Relaxed structures from a DFT study of a Ga dangling bond (backed by three N) near the interface of SiO2 on the polar faces of GaN

They can include metastable forms and reference structures, such as a clean host or a free molecule. Learned potentials proposed many of the starting structures, and made any amorphous part.

A reaction's end (FGa79H6N75O73Si33, net moment 1 μB), relaxed in r2SCAN:
267
Lattice="11.4786 0 0 -0.4415 11.4701 0 0.483 -0.349 25.1699" pbc="T T T"
N 2.298 8.866 0.435
N 8.456 7.218 0.51
N 4.591 11.129 0.602
N 9.378 4.199 0.701
N 6.245 4.897 0.745
N 3.217 5.75 0.719
N 0.114 6.497 0.718
N 5.407 8.027 0.688
N 1.886 0.479 0.845
N 10.707 9.579 0.826
N 7.719 10.369 0.84
N 10.311 1.204 0.905
N 7.194 1.942 0.894
N 1.006 3.486 0.851
N 4.106 2.74 0.963
Ga 4.068 9.364 1.218
Ga 3.716 0.9 1.347
Ga 8.01 5.448 1.268
Ga 1.876 7.079 1.266
Ga 10.25 7.751 1.256
Ga 7.195 8.563 1.324
Ga 1.026 10.107 1.319
Ga 6.757 0.129 1.382
Ga 8.974 2.447 1.437
Ga 2.759 4.013 1.44
Ga 11.118 4.756 1.365
Ga 4.993 6.217 1.373
Ga 0.561 1.72 1.499
Ga 5.876 3.201 1.524
Ga 9.451 10.904 1.493
N 10.249 7.789 3.247
N 4.088 9.331 3.218
N 6.751 0.135 3.341
N 3.676 0.906 3.326
N 11.144 4.739 3.324
N 8.056 5.509 3.258
N 4.982 6.268 3.314
N 1.895 7.06 3.251
N 7.188 8.55 3.276
N 1.019 10.085 3.281
N 0.581 1.693 3.42
N 8.95 2.452 3.389
N 5.865 3.204 3.437
N 2.764 3.993 3.373
N 9.415 10.86 3.416
Ga 0.118 6.538 3.909
Ga 8.503 7.275 3.938
Ga 5.412 8.063 3.918
Ga 2.345 8.829 3.931
Ga 10.739 9.554 3.946
Ga 1.911 0.392 3.964
Ga 10.286 1.183 4.024
Ga 7.189 1.913 4.009
Ga 4.082 2.691 4.002
Ga 0.997 3.488 3.999
Ga 9.372 4.254 3.965
Ga 6.313 5.01 3.981
Ga 3.213 5.786 3.953
Ga 7.633 10.328 3.97
Ga 4.542 11.095 3.954
N 1.896 0.393 5.917
N 7.174 1.925 5.944
N 0.997 3.472 5.933
N 9.373 4.255 5.918
N 6.305 5.012 5.929
N 3.227 5.774 5.905
N 0.13 6.534 5.889
N 8.505 7.287 5.902
N 5.429 8.058 5.887
N 2.349 8.837 5.895
N 10.746 9.567 5.9
N 7.635 10.332 5.924
N 4.546 11.102 5.913
N 10.287 1.173 5.971
N 4.078 2.701 5.953
Ga 8.939 2.46 6.539
Ga 11.148 4.74 6.532
Ga 1.909 7.052 6.517
Ga 10.267 7.803 6.537
Ga 9.412 10.829 6.546
Ga 6.753 0.137 6.57
Ga 3.655 0.897 6.561
Ga 0.595 1.679 6.568
Ga 5.859 3.225 6.557
Ga 2.752 3.999 6.554
Ga 8.054 5.519 6.593
Ga 4.99 6.286 6.572
Ga 7.185 8.557 6.575
Ga 4.12 9.323 6.561
Ga 1.014 10.094 6.57
N 6.767 0.142 8.52
N 3.648 0.898 8.51
N 0.607 1.677 8.527
N 8.925 2.459 8.466
N 5.847 3.233 8.504
N 2.721 4.006 8.501
N 11.146 4.724 8.484
N 4.997 6.282 8.539
N 1.936 7.058 8.468
N 10.262 7.805 8.498
N 7.194 8.561 8.537
N 4.143 9.323 8.514
N 1.016 10.107 8.546
N 9.439 10.816 8.495
N 8.038 5.514 8.559
Ga 10.268 1.176 9.021
Ga 0.144 6.529 8.984
Ga 7.166 1.947 9.132
Ga 4.058 2.718 9.066
Ga 9.374 4.222 9.131
Ga 3.244 5.755 9.142
Ga 2.375 8.855 9.124
Ga 1.911 0.406 9.232
Ga 0.977 3.461 9.192
Ga 6.271 4.989 9.241
Ga 8.504 7.293 9.205
Ga 5.447 8.053 9.248
Ga 10.751 9.554 9.21
Ga 7.673 10.346 9.165
Ga 4.552 11.113 9.159
N 10.234 1.187 10.899
N 0.215 6.529 10.889
N 3.984 2.767 10.951
N 7.136 1.966 11.079
N 9.37 4.211 11.066
N 3.239 5.758 11.131
N 2.394 8.853 11.078
N 7.741 10.37 11.111
N 4.548 11.15 11.095
N 0.901 3.433 11.219
N 8.523 7.267 11.187
N 5.494 8.045 11.214
N 1.93 0.411 11.297
N 6.22 4.953 11.254
N 10.79 9.495 11.251
Ga 1.942 7.071 11.373
Ga 11.104 4.83 11.633
Ga 6.787 0.16 11.687
Ga 3.773 1.028 11.721
Ga 0.43 1.567 11.72
Ga 8.922 2.42 11.674
Ga 5.725 3.116 11.726
Ga 10.337 7.625 11.7
Ga 9.527 10.911 11.685
Ga 2.715 3.972 11.809
Ga 8.023 5.446 11.766
Ga 7.255 8.62 11.874
Ga 4.163 9.367 11.904
Ga 1.095 10.044 11.928
Ga 4.962 6.301 11.96
O 10.694 6.045 13.087
O 10.964 0.336 13.196
O 4.884 2.04 13.198
H 2.717 3.949 13.333
O 6.696 -0.091 13.448
O 8.963 2.02 13.442
O 8.231 5.248 13.542
O 7.412 8.963 13.663
O 1.37 9.647 13.674
O 4.812 6.306 13.795
Si 9.825 0.938 14.266
Si 9.624 5.593 14.255
Si 7.078 10.376 14.392
Si 4.972 2.386 14.802
O 3.059 7.958 14.849
O 8.506 11.129 14.765
O 6.072 3.592 14.884
Si 2.337 9.417 14.934
O 10.153 4.292 15.031
O 3.507 10.555 14.974
Si 3.945 6.631 15.109
O 9.51 6.895 15.199
O 3.522 2.883 15.327
O 2.792 5.444 15.305
O 10.57 1.69 15.487
H 1.403 6.27 15.612
O 5.394 1.144 15.729
O 0.988 3.458 15.697
O 6.085 10.214 15.681
Si 2.498 3.958 15.943
F 0.556 6.606 15.856
Si 10.889 3.208 15.968
O 7.327 5.831 16.017
Si 4.709 11.023 15.967
Si 6.777 4.293 16.169
O 1.529 9.507 16.318
Si 8.468 6.954 16.412
O 4.755 6.759 16.537
O 7.914 3.293 16.72
O 8.13 8.525 16.672
O 10.48 9.837 16.858
O 5.612 4.42 17.299
O 10.359 3.333 17.51
O 2.647 4.1 17.516
Si 0.476 9.566 17.513
Si 8.996 9.639 17.49
O 4.23 10.759 17.489
O 8.105 10.978 17.683
O 9.099 6.455 17.82
Si 5.267 5.912 17.858
Si 8.823 3.196 18.07
O 0.504 8.185 18.37
O 0.897 10.802 18.502
O 6.6 6.42 18.675
O 8.557 1.816 18.849
Si 2.746 4.851 18.928
O 4.065 5.801 18.926
Si 4.868 -0.201 19.015
Si 7.999 0.309 19
Si 8.143 5.973 19.043
O 9.339 9.177 19.012
O 6.408 0.261 19.143
O 8.361 4.365 19.103
O 1.455 5.784 19.195
O 3.978 1.137 19.26
Si 0.996 7.28 19.616
Si 1.183 -0.16 20.04
O 2.892 3.634 19.958
O 4.019 10.033 20.008
O 1.645 1.374 20.29
Si 3.122 2.075 20.281
O 2.294 7.996 20.263
O 8.132 11.065 20.346
O 8.611 6.635 20.431
Si 9.419 10.092 20.355
O 10.679 11.097 20.455
O 11.248 7.1 20.682
Si 2.866 9.352 20.94
O 1.652 10.416 21.029
Si 9.778 7.356 21.297
O 9.499 8.945 21.477
O 3.969 2.178 21.651
O 5.353 0.033 22.33
O 3.246 8.939 22.473
Si 4.838 1.473 22.798
O 9.651 6.744 22.818
O 5.736 8.961 23.403
O 4.915 4.467 23.51
O 11.063 4.595 23.541
O 1.118 7.657 23.509
O 6.053 2.239 23.563
O 9.778 2.233 23.618
O 8.363 4.417 23.632
O 2.325 5.049 23.56
O 1.121 1.202 23.728
O 6.973 6.565 23.655
O 7.791 -0.243 23.799
O 4.277 6.912 23.798
O 8.326 8.64 23.825
Si 2.285 8.712 23.779
Ga 5.604 10.7 23.778
O 9.916 10.658 23.821
O 3.701 1.04 23.943
Ga 0.76 5.907 23.924
Si 8.527 7.054 23.939
O 1.637 10.211 23.868
Si 9.792 3.773 24.046
Ga 6.603 4.006 23.964
Ga 10.857 0.9 24.1
Si 3.775 5.386 24.091
Si 5.735 7.562 24.086
Si 8.449 10.175 24.239
Si 2.312 0.289 24.254
H 7.65 1.561 25.038
H 1.499 3.085 24.997
H 11.135 9.349 24.979
H 4.665 2.417 25.118

A reaction's end (FGa79H6N75O73Si33, net moment 1 μB), relaxed in r2SCAN:
267
Lattice="11.4786 0 0 -0.4415 11.4701 0 0.483 -0.349 25.1699" pbc="T T T"
N 2.306 8.878 0.431
N 8.463 7.231 0.512
N 4.602 11.143 0.601
N 9.386 4.21 0.696
N 6.255 4.909 0.74
N 3.228 5.763 0.714
N 0.121 6.509 0.715
N 5.416 8.043 0.683
N 1.893 0.49 0.846
N 1.016 3.498 0.847
N 10.715 9.593 0.823
N 7.728 10.386 0.842
N 10.321 1.216 0.902
N 7.204 1.953 0.893
N 4.118 2.752 0.963
Ga 4.077 9.378 1.213
Ga 3.725 0.912 1.344
Ga 8.02 5.46 1.264
Ga 1.885 7.093 1.257
Ga 10.258 7.766 1.252
Ga 7.204 8.58 1.323
Ga 1.034 10.118 1.316
Ga 6.764 0.143 1.386
Ga 8.984 2.458 1.433
Ga 2.77 4.025 1.433
Ga 11.127 4.767 1.359
Ga 5.005 6.232 1.365
Ga 0.569 1.732 1.498
Ga 5.889 3.215 1.521
Ga 9.461 10.919 1.494
N 1.906 7.079 3.241
N 10.257 7.809 3.242
N 4.098 9.349 3.216
N 6.761 0.151 3.347
N 3.686 0.919 3.325
N 11.153 4.752 3.318
N 8.068 5.523 3.253
N 4.998 6.286 3.306
N 7.199 8.568 3.276
N 1.028 10.101 3.279
N 0.591 1.707 3.417
N 8.962 2.464 3.385
N 5.881 3.218 3.435
N 2.777 4.007 3.367
N 9.426 10.877 3.417
Ga 3.226 5.804 3.935
Ga 0.128 6.555 3.893
Ga 8.514 7.289 3.931
Ga 5.422 8.081 3.913
Ga 2.356 8.848 3.926
Ga 10.749 9.574 3.948
Ga 1.92 0.408 3.963
Ga 10.297 1.2 4.027
Ga 7.205 1.929 4.014
Ga 4.097 2.704 3.994
Ga 1.008 3.503 3.992
Ga 9.381 4.265 3.961
Ga 6.326 5.025 3.975
Ga 7.646 10.346 3.974
Ga 4.552 11.111 3.958
N 1.905 0.412 5.917
N 4.099 2.713 5.943
N 1.012 3.491 5.925
N 9.379 4.263 5.913
N 6.32 5.026 5.923
N 3.245 5.799 5.88
N 0.138 6.557 5.865
N 8.514 7.3 5.895
N 5.44 8.082 5.885
N 2.36 8.861 5.892
N 10.757 9.592 5.904
N 7.652 10.353 5.932
N 4.556 11.121 5.924
N 10.303 1.192 5.973
N 7.197 1.942 5.952
Ga 2.779 4.023 6.522
Ga 11.154 4.766 6.507
Ga 1.918 7.068 6.493
Ga 10.277 7.823 6.524
Ga 6.767 0.157 6.57
Ga 3.658 0.919 6.563
Ga 0.607 1.699 6.571
Ga 8.962 2.471 6.562
Ga 5.877 3.239 6.557
Ga 8.068 5.531 6.592
Ga 5.005 6.303 6.555
Ga 7.201 8.574 6.564
Ga 4.127 9.34 6.564
Ga 1.026 10.116 6.578
Ga 9.429 10.857 6.565
N 11.146 4.757 8.445
N 1.944 7.072 8.428
N 6.775 0.163 8.526
N 3.642 0.923 8.518
N 0.63 1.709 8.532
N 8.959 2.46 8.499
N 5.871 3.245 8.506
N 2.768 4.041 8.454
N 5.024 6.301 8.516
N 10.266 7.829 8.474
N 7.213 8.58 8.529
N 4.147 9.341 8.539
N 9.453 10.853 8.52
N 8.055 5.523 8.561
N 1.027 10.13 8.558
Ga 0.159 6.556 8.974
Ga 10.321 1.203 9.101
Ga 7.19 1.965 9.146
Ga 4.071 2.746 9.06
Ga 1.013 3.515 9.1
Ga 9.397 4.236 9.14
Ga 3.256 5.795 9.133
Ga 2.355 8.835 9.115
Ga 4.554 11.161 9.126
Ga 6.283 5.003 9.239
Ga 8.522 7.305 9.195
Ga 5.477 8.053 9.202
Ga 10.758 9.565 9.203
Ga 7.682 10.365 9.163
Ga 1.904 0.435 9.282
N 0.211 6.598 10.845
N 4.007 2.774 10.944
N 10.322 1.192 10.987
N 1.041 3.814 11.032
N 7.159 1.968 11.098
N 9.386 4.211 11.088
N 3.298 5.816 11.059
N 2.406 8.822 11.076
N 7.725 10.374 11.109
N 4.539 11.182 11.101
N 8.509 7.283 11.172
N 5.499 8.077 11.227
N 10.796 9.497 11.23
N 1.927 0.396 11.335
N 6.23 4.97 11.253
Ga 4.157 9.377 11.489
Ga 11.093 4.932 11.619
Ga 1.929 7.024 11.601
Ga 6.801 0.177 11.719
Ga 8.969 2.41 11.704
Ga 5.742 3.125 11.726
Ga 10.334 7.641 11.691
Ga 9.501 10.875 11.678
Ga 3.743 1.068 11.764
Ga 2.81 4.073 11.796
Ga 8.029 5.458 11.771
Ga 7.273 8.629 11.892
Ga 1.107 10.01 11.911
Ga 4.952 6.302 11.977
Ga 0.403 1.358 12.128
O 10.576 6.096 13.043
H 0.682 2.532 13.088
O 4.884 2.026 13.2
O 10.797 0.072 13.294
H 2.839 3.997 13.311
F 1.684 6.742 13.324
O 8.883 1.894 13.445
O 6.14 11.22 13.432
O 8.162 5.3 13.563
O 1.448 9.689 13.649
O 7.43 8.921 13.69
O 4.798 6.392 13.794
Si 9.587 5.575 14.244
Si 9.726 0.843 14.325
Si 6.999 10.303 14.437
Si 4.947 2.397 14.809
O 6.039 3.616 14.872
O 10.141 4.22 14.907
O 8.351 11.12 14.904
O 3.21 8.103 14.994
Si 2.35 9.467 14.953
O 3.452 10.679 14.967
Si 3.936 6.668 15.142
O 3.49 2.869 15.327
O 9.618 6.799 15.301
O 2.866 5.453 15.387
O 10.563 1.644 15.455
O 5.434 1.166 15.727
O 0.972 3.489 15.678
O 5.983 10.145 15.702
Si 10.883 3.179 15.901
Si 2.49 3.988 15.947
O 7.371 5.798 16.044
Si 4.669 11.059 15.977
Si 6.762 4.278 16.169
O 1.466 9.551 16.291
O 4.82 6.767 16.546
Si 8.504 6.915 16.454
O 7.885 3.248 16.696
O 8.148 8.49 16.656
O 10.442 9.877 16.867
O 5.612 4.404 17.309
O 10.333 3.335 17.438
O 2.604 4.029 17.54
Si 0.442 9.594 17.509
Si 8.963 9.63 17.492
O 4.178 10.816 17.496
O 8.025 10.933 17.692
Si 5.263 5.901 17.861
O 9.106 6.457 17.884
Si 8.813 3.17 18.033
O 0.48 8.177 18.314
O 0.872 10.803 18.522
O 6.591 6.385 18.709
O 8.576 1.786 18.818
Si 2.716 4.839 18.916
O 4.04 5.782 18.906
Si 4.832 -0.161 19.023
Si 7.965 0.301 19
O 9.321 9.172 19.012
O 8.356 4.329 19.081
Si 8.13 5.938 19.073
O 6.373 0.301 19.154
O 1.433 5.797 19.16
O 3.943 1.174 19.277
Si 0.975 7.291 19.581
O 2.842 3.66 19.997
O 3.989 10.064 20.007
Si 1.153 -0.152 20.06
O 2.265 8.024 20.225
O 1.612 1.382 20.314
Si 3.084 2.099 20.304
O 8.099 11.056 20.346
Si 9.389 10.087 20.356
O 8.6 6.583 20.471
O 10.647 11.094 20.467
O 11.23 7.121 20.655
Si 2.841 9.365 20.928
O 1.624 10.424 21.045
Si 9.767 7.35 21.297
O 9.461 8.934 21.473
O 3.943 2.192 21.67
O 5.354 0.051 22.327
O 3.237 8.934 22.452
Si 4.836 1.489 22.799
O 9.67 6.76 22.831
O 5.734 8.978 23.398
O 4.925 4.485 23.503
O 11.073 4.6 23.536
O 1.117 7.669 23.511
O 9.785 2.241 23.615
O 6.054 2.254 23.56
O 8.371 4.426 23.626
O 2.332 5.065 23.558
O 1.131 1.21 23.726
O 6.982 6.579 23.653
O 7.798 -0.228 23.797
O 4.285 6.928 23.796
Si 2.291 8.719 23.771
O 8.325 8.654 23.833
Ga 5.61 10.718 23.773
O 9.922 10.668 23.817
Ga 0.764 5.917 23.921
Si 8.536 7.068 23.942
O 1.652 10.221 23.867
O 3.712 1.049 23.955
Si 9.799 3.782 24.04
Ga 6.611 4.019 23.958
Ga 10.866 0.909 24.096
Si 3.783 5.401 24.085
Si 5.743 7.579 24.081
Si 8.455 10.189 24.24
Si 2.321 0.299 24.256
H 7.659 1.57 25.036
H 1.508 3.095 24.992
H 11.142 9.365 24.976
H 4.681 2.428 25.118

A reaction's end (FGa79H6N75O73Si33, net moment 1 μB), relaxed in HSE06:
267
Lattice="11.4786 0 0 -0.4415 11.4701 0 0.483 -0.349 25.1699" pbc="T T T"
N 2.304 8.877 0.443
N 8.461 7.239 0.519
N 4.597 11.144 0.607
N 9.382 4.217 0.705
N 6.25 4.913 0.747
N 3.225 5.764 0.723
N 0.119 6.511 0.725
N 5.415 8.043 0.696
N 10.714 9.597 0.829
N 7.723 10.382 0.847
N 1.894 0.492 0.851
N 10.315 1.222 0.909
N 7.198 1.959 0.898
N 1.013 3.504 0.853
N 4.112 2.756 0.966
Ga 4.075 9.38 1.22
Ga 3.724 0.917 1.349
Ga 8.014 5.466 1.268
Ga 1.882 7.092 1.268
Ga 10.258 7.769 1.258
Ga 7.2 8.579 1.33
Ga 1.032 10.121 1.32
Ga 6.761 0.146 1.382
Ga 8.977 2.466 1.435
Ga 2.766 4.029 1.442
Ga 11.123 4.772 1.367
Ga 4.999 6.234 1.375
Ga 0.566 1.739 1.495
Ga 5.881 3.22 1.525
Ga 9.457 10.922 1.49
N 1.899 7.081 3.248
N 10.253 7.812 3.244
N 4.093 9.353 3.219
N 6.753 0.159 3.34
N 3.684 0.929 3.326
N 11.148 4.762 3.321
N 8.061 5.534 3.257
N 4.986 6.292 3.315
N 7.191 8.572 3.279
N 1.026 10.105 3.279
N 0.586 1.719 3.413
N 8.952 2.479 3.385
N 5.871 3.23 3.436
N 2.769 4.017 3.374
N 9.419 10.883 3.412
Ga 0.122 6.56 3.903
Ga 8.509 7.299 3.937
Ga 5.415 8.085 3.92
Ga 2.351 8.847 3.928
Ga 10.743 9.577 3.94
Ga 1.917 0.417 3.95
Ga 10.29 1.211 4.01
Ga 7.192 1.938 4.004
Ga 4.088 2.718 3.998
Ga 1 3.514 3.997
Ga 9.377 4.28 3.963
Ga 6.318 5.036 3.979
Ga 3.216 5.811 3.952
Ga 7.635 10.353 3.961
Ga 4.546 11.116 3.953
N 1.905 0.426 5.897
N 7.178 1.956 5.939
N 4.087 2.734 5.946
N 0.999 3.507 5.928
N 9.378 4.289 5.914
N 6.309 5.043 5.926
N 3.227 5.808 5.9
N 0.129 6.561 5.873
N 8.51 7.317 5.899
N 5.427 8.086 5.891
N 2.355 8.854 5.888
N 10.749 9.597 5.89
N 7.631 10.363 5.911
N 4.548 11.126 5.916
N 10.288 1.209 5.951
Ga 3.659 0.934 6.543
Ga 0.599 1.709 6.542
Ga 8.943 2.496 6.526
Ga 2.759 4.033 6.544
Ga 11.153 4.78 6.538
Ga 1.896 7.072 6.522
Ga 10.278 7.828 6.534
Ga 1.027 10.124 6.54
Ga 9.41 10.866 6.514
Ga 6.758 0.169 6.558
Ga 5.867 3.258 6.553
Ga 8.058 5.55 6.589
Ga 4.987 6.31 6.57
Ga 7.189 8.588 6.557
Ga 4.115 9.348 6.563
N 6.767 0.183 8.515
N 3.658 0.946 8.492
N 0.614 1.7 8.493
N 8.925 2.503 8.453
N 5.862 3.274 8.502
N 2.735 4.048 8.481
N 11.152 4.766 8.488
N 4.992 6.307 8.536
N 1.903 7.074 8.463
N 10.274 7.845 8.486
N 7.192 8.602 8.519
N 4.128 9.351 8.537
N 1.041 10.143 8.497
N 9.42 10.871 8.453
N 8.044 5.551 8.554
Ga 10.272 1.222 8.987
Ga 4.068 2.77 9.049
Ga 7.176 1.988 9.129
Ga 0.995 3.487 9.145
Ga 9.382 4.26 9.125
Ga 0.136 6.566 9.077
Ga 2.33 8.84 9.121
Ga 10.76 9.628 9.124
Ga 7.675 10.384 9.148
Ga 4.553 11.17 9.113
Ga 1.923 0.434 9.197
Ga 6.28 5.029 9.243
Ga 3.215 5.809 9.173
Ga 8.514 7.337 9.178
Ga 5.459 8.064 9.197
N 10.24 1.256 10.864
N 4.019 2.807 10.933
N 0.124 6.568 10.991
N 7.143 1.997 11.083
N 0.935 3.443 11.139
N 9.38 4.241 11.071
N 3.22 5.801 11.103
N 8.503 7.346 11.136
N 2.358 8.849 11.068
N 10.817 9.65 11.079
N 7.742 10.415 11.098
N 4.544 11.187 11.095
N 5.464 8.087 11.214
N 1.957 0.455 11.251
N 6.259 5.008 11.275
Ga 4.114 9.382 11.458
Ga 0.458 1.604 11.644
Ga 11.14 4.807 11.576
Ga 10.308 7.861 11.632
Ga 9.543 10.976 11.614
Ga 6.803 0.197 11.698
Ga 3.764 1.093 11.715
Ga 8.936 2.449 11.676
Ga 5.741 3.164 11.717
Ga 8.079 5.532 11.744
Ga 2.726 4.023 11.767
Ga 1.886 7.059 11.803
Ga 7.253 8.663 11.859
Ga 1.079 10.094 11.886
Ga 4.915 6.302 11.955
O 10.993 0.315 13.128
O 4.874 2.07 13.191
H 2.693 3.918 13.293
O 6.657 -0.093 13.445
O 9.022 1.983 13.432
F 10.574 7.946 13.385
O 11.175 5.327 13.482
O 8.493 5.397 13.491
H 0.236 6.134 13.585
O 1.526 9.808 13.613
O 7.284 8.95 13.651
O 4.773 6.301 13.786
Si 9.875 0.872 14.229
Si 9.762 5.35 14.422
Si 7.06 10.377 14.374
O 8.521 11.074 14.679
Si 4.934 2.403 14.803
O 3.082 7.985 14.838
O 6.088 3.565 14.908
Si 2.377 9.444 14.909
O 3.586 10.531 14.96
Si 3.886 6.605 15.1
O 9.896 3.975 15.207
O 3.471 2.903 15.289
O 2.739 5.443 15.295
O 10.644 1.51 15.503
O 9.848 6.569 15.467
O 5.345 1.165 15.739
O 6.135 10.272 15.715
O 0.905 3.466 15.754
Si 2.439 3.979 15.92
O 7.471 5.701 16.036
Si 4.732 11.039 15.98
Si 10.858 3.014 16.065
Si 6.801 4.208 16.219
O 1.524 9.506 16.268
O 4.751 6.711 16.515
Si 8.627 6.785 16.497
O 8.281 8.368 16.64
O 7.843 3.147 16.835
O 10.507 9.821 16.874
O 5.612 4.394 17.302
O 2.644 4.067 17.493
Si 0.508 9.537 17.494
Si 9.038 9.538 17.491
O 4.219 10.746 17.483
O 10.327 3.113 17.609
O 8.1 10.843 17.707
Si 5.254 5.88 17.845
O 9.128 6.339 17.962
Si 8.779 3.059 18.16
O 0.545 8.12 18.304
O 0.939 10.744 18.505
O 6.595 6.348 18.685
O 8.518 1.682 18.934
Si 2.741 4.808 18.904
O 4.052 5.768 18.911
Si 4.849 -0.264 19.022
Si 7.984 0.167 19.026
O 9.384 9.078 19.011
Si 8.107 5.863 19.122
O 6.399 0.125 19.17
O 8.326 4.252 19.175
O 1.446 5.733 19.172
O 3.997 1.092 19.284
Si 0.976 7.223 19.586
O 2.885 3.588 19.929
Si 1.184 -0.205 20.033
O 3.971 9.969 19.995
O 1.653 1.324 20.282
Si 3.124 2.038 20.277
O 2.244 7.945 20.275
Si 9.442 10.005 20.344
O 8.121 10.921 20.362
O 10.671 11.049 20.41
O 8.559 6.542 20.51
O 11.207 7.024 20.624
Si 2.829 9.298 20.941
O 1.622 10.365 21.037
Si 9.766 7.285 21.302
O 9.534 8.877 21.475
O 3.956 2.172 21.651
O 5.351 0.047 22.345
O 3.233 8.904 22.468
Si 4.835 1.486 22.801
O 9.663 6.733 22.845
O 5.737 8.975 23.416
O 4.928 4.501 23.507
O 1.114 7.67 23.536
O 6.041 2.263 23.558
O 9.791 2.251 23.624
O 8.368 4.422 23.641
O 11.074 4.602 23.552
O 2.339 5.073 23.567
O 1.128 1.199 23.741
O 6.984 6.585 23.669
O 7.794 -0.231 23.817
O 4.288 6.932 23.817
Si 2.292 8.712 23.792
O 8.335 8.655 23.825
Ga 5.611 10.714 23.784
O 9.915 10.673 23.835
Ga 0.77 5.915 23.936
O 1.675 10.222 23.874
O 3.705 1.061 23.953
Ga 6.607 4.021 23.963
Si 8.535 7.072 23.951
Ga 10.862 0.913 24.105
Si 9.798 3.788 24.052
Si 3.787 5.407 24.097
Si 5.746 7.579 24.098
Si 8.452 10.186 24.249
Si 2.324 0.299 24.264
H 7.654 1.576 25.044
H 1.507 3.105 25.002
H 11.141 9.366 24.984
H 4.67 2.428 25.121
